Relaxed structures: Fm-3m TiN(100) on Pnma Ni2Si(001)

6 cells of TiN(100) on 3 of Ni2Si(001), with [011] along [1-10]; the film is strained by +4.3% and −2.8% in the plane and +0.0% along its normal. The learned potential PET-MAD placed the film on the substrate, for up to three pairs of terminations. DFT then relaxed up to 6 Å on each side of the interface, with the rest of the substrate held and the rest of the film rigid, and the same atoms of each slab alone.

The interface (36 N, 48 Ni, 24 Si and 36 Ti atoms), relaxed in r2SCAN+rVV10:
144
Lattice="3.698 4.9128 0 -7.396 4.9128 0 0 0 40.32" pbc="T T F"
Ni -6.473 4.707 7.41
Ni -2.775 4.707 7.41
Ni 0.923 4.707 7.41
Si -0.926 0.964 7.893
Si -4.623 5.877 7.893
Si -0.926 5.877 7.893
Ni -4.625 3.278 8.272
Ni -0.927 3.278 8.272
Ni -4.625 8.191 8.272
Ni 0.923 1.688 9.066
Ni -2.775 6.601 9.066
Ni 0.923 6.601 9.066
Si -2.774 3.917 9.492
Si 0.924 3.917 9.492
Si -2.774 8.83 9.492
Ni -4.625 5.171 10.181
Ni -0.927 5.171 10.181
Ni 2.771 5.171 10.181
Ni -0.926 2.707 10.734
Ni -4.624 7.62 10.734
Ni -0.926 7.62 10.734
Si 0.924 1.476 11.372
Si -2.774 6.389 11.372
Si 0.924 6.389 11.372
Ni -2.775 4.104 11.765
Ni 0.923 4.104 11.765
Ni -2.775 9.017 11.765
Ni -0.924 0.84 12.598
Ni -4.622 5.753 12.598
Ni -0.925 5.753 12.598
Si -4.623 3.483 12.979
Si -0.925 3.483 12.979
Si -4.623 8.396 12.979
Ni -2.773 2.246 13.625
Ni 0.924 2.246 13.625
Ni -2.774 7.159 13.625
Ni -6.471 4.702 14.233
Ni -2.774 4.702 14.233
Ni 0.924 4.702 14.233
Si -0.924 1.026 14.879
Si -4.622 5.939 14.879
Si -0.925 5.939 14.879
Ni -4.615 3.305 15.243
Ni -0.94 3.31 15.243
Ni -4.623 8.218 15.248
Ni 0.918 1.61 16.1
Ni -2.773 6.535 16.085
Ni 0.929 6.523 16.102
Si -2.782 3.871 16.544
Si 0.924 3.892 16.466
Si -2.775 8.796 16.484
Ni -4.62 5.112 17.104
Ni -0.928 5.132 17.096
Ni 2.783 5.126 17.148
Ni -0.934 2.692 17.658
Ni -4.634 7.557 17.675
Ni -0.948 7.569 17.676
Si -2.799 6.252 18.331
Si 0.888 1.419 18.381
Si 0.916 6.423 18.405
Ni 0.929 4.173 18.755
Ni -2.697 8.944 18.797
Ni -2.912 4.037 18.927
Ni -0.917 0.885 19.644
Ni -4.756 5.664 19.593
Ni -0.939 5.71 19.579
Si -4.541 8.388 19.79
Si -0.932 3.377 19.85
Si -4.815 3.471 20.393
Ni 1.052 2.456 20.539
Ni -2.904 6.866 20.518
Ni -2.826 2.233 20.615
N -5.107 3.731 22.326
Ti -2.876 4.193 22.35
Ti 1.281 4.886 22.276
N -0.232 0.409 22.43
Ti -0.606 2.405 22.423
N 1.598 2.853 22.395
N -0.833 4.518 22.441
Ti -5.439 5.743 22.351
N -3.263 6.195 22.354
Ti -1.103 6.535 22.391
N -2.682 2.038 22.461
Ti -3.677 8.261 22.458
N -2.984 4.121 24.431
N 1.31 4.92 24.433
N -5.453 5.752 24.434
Ti -0.228 0.421 24.511
Ti -2.7 2.058 24.489
N -0.533 2.467 24.48
Ti 1.601 2.87 24.486
Ti -5.127 3.723 24.457
Ti -0.834 4.52 24.513
Ti -3.284 6.173 24.487
N -1.137 6.575 24.46
N -3.61 8.208 24.47
N -0.222 0.426 26.613
N -2.685 2.065 26.591
Ti -0.525 2.47 26.58
N 1.628 2.884 26.595
N -5.144 3.706 26.586
Ti -2.98 4.121 26.582
N -0.833 4.524 26.613
Ti 1.308 4.925 26.595
Ti -5.445 5.748 26.57
N -3.3 6.162 26.592
Ti -1.149 6.577 26.579
Ti -3.615 8.208 26.564
Ti -0.219 0.429 28.707
Ti -2.684 2.067 28.707
N -0.524 2.475 28.679
Ti 1.63 2.885 28.707
Ti -5.15 3.704 28.707
N -2.989 4.113 28.679
Ti -0.835 4.523 28.707
N 1.325 4.931 28.679
N -5.455 5.75 28.679
Ti -3.301 6.16 28.707
N -1.14 6.569 28.679
N -3.606 8.207 28.679
N -0.215 0.427 30.805
N -2.68 2.065 30.805
Ti -0.524 2.475 30.784
N 1.634 2.884 30.805
N -5.146 3.702 30.805
Ti -2.99 4.112 30.784
N -0.831 4.521 30.805
Ti 1.325 4.931 30.784
Ti -5.455 5.75 30.784
N -3.297 6.159 30.805
Ti -1.141 6.569 30.784
Ti -3.606 8.206 30.784
Ti -0.215 0.427 32.779
Ti -2.68 2.065 32.779
Ti 1.634 2.884 32.779
Ti -5.146 3.703 32.779
Ti -0.831 4.521 32.779
Ti -3.297 6.159 32.779
N -0.522 2.476 32.955
N -2.987 4.114 32.955
N 1.327 4.933 32.955
N -5.452 5.752 32.955
N -1.138 6.57 32.955
N -3.603 8.208 32.955

The strained slab of Fm-3m TiN(100) alone (36 N and 36 Ti atoms), relaxed in r2SCAN+rVV10:
72
Lattice="3.698 4.9128 0 -7.396 4.9128 0 0 0 24" pbc="T T F"
N -0.226 0.449 6.69
N -2.691 2.086 6.69
N 1.623 2.905 6.69
N -5.157 3.724 6.69
N -0.842 4.543 6.69
N -3.307 6.181 6.69
Ti -0.534 2.496 6.86
Ti -2.999 4.133 6.86
Ti 1.315 4.952 6.86
Ti -5.464 5.771 6.86
Ti -1.151 6.59 6.86
Ti -3.616 8.227 6.86
N -0.534 2.496 8.83
N -2.999 4.134 8.83
N 1.315 4.952 8.83
N -5.465 5.771 8.83
N -1.15 6.59 8.83
N -3.616 8.228 8.83
Ti -0.225 0.449 8.869
Ti -2.691 2.087 8.869
Ti 1.623 2.905 8.869
Ti -5.156 3.724 8.869
Ti -0.842 4.543 8.869
Ti -3.308 6.181 8.869
Ti -0.534 2.496 10.921
Ti -3 4.133 10.921
Ti 1.316 4.952 10.921
Ti -5.465 5.771 10.921
Ti -1.15 6.59 10.921
Ti -3.615 8.228 10.921
N -0.226 0.449 10.976
N -2.691 2.086 10.976
N 1.623 2.905 10.976
N -5.156 3.724 10.976
N -0.842 4.543 10.976
N -3.308 6.181 10.976
N -0.532 2.496 13.042
N -2.997 4.133 13.042
N 1.317 4.952 13.042
N -5.463 5.771 13.042
N -1.148 6.59 13.042
N -3.614 8.227 13.042
Ti -0.227 0.45 13.07
Ti -2.692 2.087 13.07
Ti 1.622 2.906 13.07
Ti -5.158 3.725 13.07
Ti -0.843 4.543 13.07
Ti -3.309 6.181 13.07
Ti -0.532 2.495 15.146
Ti -2.998 4.133 15.146
Ti 1.317 4.952 15.146
Ti -5.463 5.771 15.146
Ti -1.149 6.589 15.146
Ti -3.614 8.227 15.146
N -0.223 0.448 15.167
N -2.688 2.085 15.167
N 1.626 2.904 15.167
N -5.154 3.723 15.167
N -0.84 4.542 15.167
N -3.305 6.179 15.167
Ti -0.223 0.448 17.141
Ti -2.688 2.086 17.141
Ti 1.626 2.904 17.141
Ti -5.154 3.723 17.141
Ti -0.839 4.542 17.141
Ti -3.305 6.18 17.141
N -0.53 2.497 17.318
N -2.995 4.135 17.318
N 1.319 4.953 17.318
N -5.46 5.772 17.318
N -1.146 6.591 17.318
N -3.611 8.229 17.318

The interface (36 N, 48 Ni, 24 Si and 36 Ti atoms), relaxed in r2SCAN+rVV10:
144
Lattice="3.698 4.9128 0 -7.396 4.9128 0 0 0 40.32" pbc="T T F"
Ni 0.925 1.605 7.412
Ni -2.773 6.518 7.412
Ni 0.925 6.518 7.412
Si -2.773 3.96 7.621
Si 0.925 3.96 7.621
Si -2.773 8.873 7.621
Ni -4.624 5.164 8.351
Ni -0.926 5.164 8.351
Ni 2.772 5.164 8.351
Ni -0.925 2.745 8.714
Ni -4.623 7.658 8.714
Ni -0.925 7.658 8.714
Si 0.926 1.534 9.58
Si -2.772 6.447 9.58
Si 0.926 6.447 9.58
Ni -2.774 4.099 9.921
Ni 0.924 4.099 9.921
Ni -2.774 9.011 9.921
Ni -0.923 0.856 10.752
Ni -4.621 5.769 10.752
Ni -0.923 5.769 10.752
Si -4.621 3.45 11.083
Si -0.923 3.449 11.083
Si -4.621 8.362 11.083
Ni -2.773 2.253 11.805
Ni 0.925 2.253 11.805
Ni -2.773 7.166 11.805
Ni -6.471 4.702 12.367
Ni -2.774 4.702 12.367
Ni 0.924 4.702 12.367
Si -0.924 1.026 13.014
Si -4.622 5.939 13.014
Si -0.925 5.939 13.014
Ni -4.623 3.296 13.394
Ni -0.925 3.296 13.394
Ni -4.623 8.209 13.394
Ni 0.924 1.616 14.231
Ni -2.774 6.529 14.231
Ni 0.924 6.529 14.231
Si -2.774 3.886 14.611
Si 0.924 3.886 14.611
Si -2.774 8.799 14.611
Ni -4.631 5.114 15.223
Ni -0.919 5.105 15.199
Ni 2.775 5.112 15.255
Ni -0.93 2.656 15.882
Ni -4.635 7.583 15.876
Ni -0.919 7.573 15.857
Si 0.903 1.404 16.507
Si 0.937 6.251 16.463
Si -2.78 6.369 16.491
Ni -2.777 4.049 16.881
Ni 0.928 3.984 16.97
Ni -2.801 8.937 16.97
Ni -4.617 5.734 17.624
Ni -0.959 5.671 17.577
Ni -0.924 0.775 17.731
Si -4.655 3.421 18.141
Si -0.924 3.449 18.225
Si -4.595 8.327 18.306
Ni -2.865 2.123 18.642
Ni 0.892 2.072 18.805
Ni -2.796 7.036 18.863
Ni -2.744 4.531 19.332
Ni 1.27 4.679 19.462
Si -4.882 5.375 19.748
Si -0.884 5.868 19.768
Si -1.108 1.539 19.945
Ni -7.096 4.716 20.38
Ni -4.676 3.154 20.484
Ni -4.861 7.492 20.512
Ni -0.615 3.691 20.568
Ti 1.868 4.407 22.287
Ti -4.877 5.192 22.341
N -2.179 1.482 22.43
Ti 0.056 1.894 22.357
N -4.587 3.133 22.39
Ti -2.484 3.535 22.356
N -0.265 3.935 22.422
N -7.034 4.776 22.351
N -2.746 5.586 22.44
Ti -0.591 5.97 22.377
N -5.208 7.245 22.375
Ti -3.017 7.603 22.352
N 0.026 1.898 24.43
N -2.437 3.535 24.429
N 1.888 4.361 24.414
N -4.893 5.186 24.436
N -0.593 5.992 24.449
N -3.049 7.637 24.419
Ti -2.126 1.483 24.481
Ti -4.596 3.129 24.481
Ti -0.277 3.94 24.474
Ti -7.059 4.775 24.463
Ti -2.747 5.582 24.498
Ti -5.186 7.238 24.459
N -2.125 1.492 26.592
Ti 0.033 1.902 26.564
N -4.592 3.131 26.579
Ti -2.439 3.538 26.566
N -0.273 3.948 26.581
Ti 1.886 4.361 26.569
N -7.054 4.768 26.572
Ti -4.902 5.181 26.572
N -2.742 5.587 26.6
Ti -0.582 5.992 26.572
N -5.208 7.227 26.573
Ti -3.045 7.637 26.56
Ti -2.126 1.494 28.693
N 0.035 1.902 28.665
Ti -4.591 3.131 28.693
N -2.431 3.54 28.665
Ti -0.277 3.95 28.693
N 1.884 4.359 28.665
Ti -7.056 4.769 28.693
N -4.896 5.178 28.665
Ti -2.742 5.588 28.693
N -0.582 5.997 28.665
Ti -5.207 7.225 28.693
N -3.047 7.634 28.665
N -2.122 1.492 30.791
Ti 0.034 1.902 30.77
N -4.587 3.13 30.791
Ti -2.431 3.54 30.77
N -0.273 3.949 30.791
Ti 1.883 4.358 30.77
N -7.053 4.767 30.791
Ti -4.896 5.177 30.77
N -2.738 5.586 30.791
Ti -0.582 5.996 30.77
N -5.204 7.224 30.791
Ti -3.047 7.634 30.77
Ti -2.122 1.492 32.764
Ti -4.587 3.13 32.764
Ti -0.273 3.949 32.764
Ti -7.052 4.768 32.764
Ti -2.738 5.586 32.764
Ti -5.203 7.224 32.764
N 0.037 1.904 32.941
N -2.428 3.541 32.941
N 1.886 4.36 32.941
N -4.894 5.179 32.941
N -0.579 5.998 32.941
N -3.045 7.635 32.941

The interface (36 N, 48 Ni, 24 Si and 36 Ti atoms), relaxed in r2SCAN+rVV10:
144
Lattice="3.698 4.9128 0 -7.396 4.9128 0 0 0 40.32" pbc="T T F"
Ni -4.622 5.027 7.378
Ni -0.924 5.027 7.378
Ni 2.774 5.027 7.378
Ni -0.925 2.608 7.837
Ni -4.623 7.521 7.837
Ni -0.926 7.521 7.837
Si 0.924 1.34 8.152
Si -2.774 6.252 8.152
Si 0.924 6.253 8.152
Ni -2.774 4.005 8.697
Ni 0.924 4.005 8.697
Ni -2.774 8.918 8.697
Ni -0.925 0.775 9.631
Ni -4.623 5.688 9.631
Ni -0.925 5.688 9.631
Si -4.622 3.423 9.943
Si -0.923 3.423 9.943
Si -4.622 8.336 9.943
Ni -2.773 2.183 10.594
Ni 0.925 2.183 10.594
Ni -2.773 7.096 10.594
Ni -6.473 4.636 11.182
Ni -2.775 4.636 11.182
Ni 0.923 4.636 11.182
Si -0.924 0.967 11.86
Si -4.622 5.88 11.86
Si -0.924 5.88 11.86
Ni -4.623 3.257 12.224
Ni -0.925 3.257 12.224
Ni -4.623 8.17 12.224
Ni 0.924 1.616 13.054
Ni -2.774 6.529 13.054
Ni 0.924 6.529 13.054
Si -2.774 3.886 13.434
Si 0.924 3.886 13.434
Si -2.774 8.799 13.434
Ni -4.622 5.123 14.081
Ni -0.925 5.123 14.081
Ni 2.773 5.123 14.081
Ni -0.925 2.667 14.688
Ni -4.622 7.58 14.688
Ni -0.924 7.58 14.688
Si 0.917 1.383 15.295
Si 0.921 6.341 15.336
Si -2.757 6.353 15.343
Ni -2.753 4.083 15.703
Ni 0.928 4.074 15.695
Ni -2.792 8.951 15.722
Ni -0.938 0.775 16.53
Ni -4.616 5.763 16.522
Ni -0.905 5.822 16.638
Si -4.604 3.462 16.915
Si -0.917 3.552 16.962
Si -4.625 8.365 17.018
Ni 0.865 2.218 17.453
Ni -2.693 2.239 17.579
Ni -2.776 7.162 17.614
Ni -2.858 4.714 18.118
Ni 0.97 4.613 18.168
Ni -6.309 4.704 18.158
Si -0.873 0.953 18.783
Si -4.558 6.158 18.758
Si -0.982 5.663 19.014
Ni -0.921 7.927 19.193
Ni -0.868 3.208 19.325
Ni -4.41 8.432 19.448
Ni 1.009 1.635 19.861
Ni 0.958 6.339 19.968
Si -2.809 3.898 20.172
Ni -2.821 6.545 20.191
Si -6.081 4.224 20.423
Si 1.01 3.889 20.456
N -5.637 4.317 22.245
Ti -1.073 3.065 22.284
N 1.147 3.533 22.331
N -3.75 6.761 22.331
Ti -3.347 4.794 22.448
Ti -5.98 6.372 22.372
Ti -1.514 7.156 22.404
Ti -4.136 8.763 22.42
N -0.707 1.046 22.452
N -3.177 2.665 22.486
N -1.262 5.15 22.495
Ti 0.866 5.603 22.499
N -5.933 6.362 24.446
Ti -0.67 1.046 24.507
Ti -3.123 2.706 24.529
N -0.986 3.093 24.47
Ti 1.162 3.492 24.478
Ti -5.627 4.325 24.461
N -3.451 4.736 24.503
Ti -1.3 5.143 24.532
N 0.863 5.554 24.52
Ti -3.766 6.771 24.502
N -1.608 7.191 24.472
N -4.069 8.822 24.471
N -0.677 1.043 26.621
N -3.144 2.683 26.632
Ti -0.992 3.087 26.616
N 1.166 3.495 26.61
N -5.608 4.32 26.598
Ti -3.44 4.734 26.595
N -1.287 5.137 26.633
Ti 0.866 5.54 26.602
Ti -5.916 6.367 26.574
N -3.761 6.776 26.611
Ti -1.612 7.189 26.591
Ti -4.066 8.818 26.574
Ti -0.679 1.043 28.725
Ti -3.145 2.681 28.725
N -0.984 3.089 28.696
Ti 1.17 3.499 28.725
Ti -5.61 4.318 28.725
N -3.449 4.727 28.696
Ti -1.296 5.137 28.725
N 0.865 5.546 28.696
N -5.915 6.364 28.696
Ti -3.761 6.775 28.725
N -1.6 7.183 28.696
N -4.066 8.821 28.696
N -0.675 1.041 30.822
N -3.14 2.679 30.822
Ti -0.985 3.089 30.801
N 1.174 3.498 30.822
N -5.606 4.317 30.822
Ti -3.45 4.726 30.801
N -1.292 5.135 30.822
Ti 0.864 5.545 30.801
Ti -5.915 6.364 30.801
N -3.757 6.773 30.822
Ti -1.601 7.183 30.801
Ti -4.066 8.82 30.801
Ti -0.675 1.042 32.796
Ti -3.14 2.679 32.796
Ti 1.174 3.498 32.796
Ti -5.606 4.317 32.796
Ti -1.291 5.136 32.796
Ti -3.757 6.773 32.796
N -0.982 3.091 32.973
N -3.447 4.728 32.973
N 0.867 5.547 32.973
N -5.912 6.366 32.973
N -1.598 7.185 32.973
N -4.063 8.822 32.973
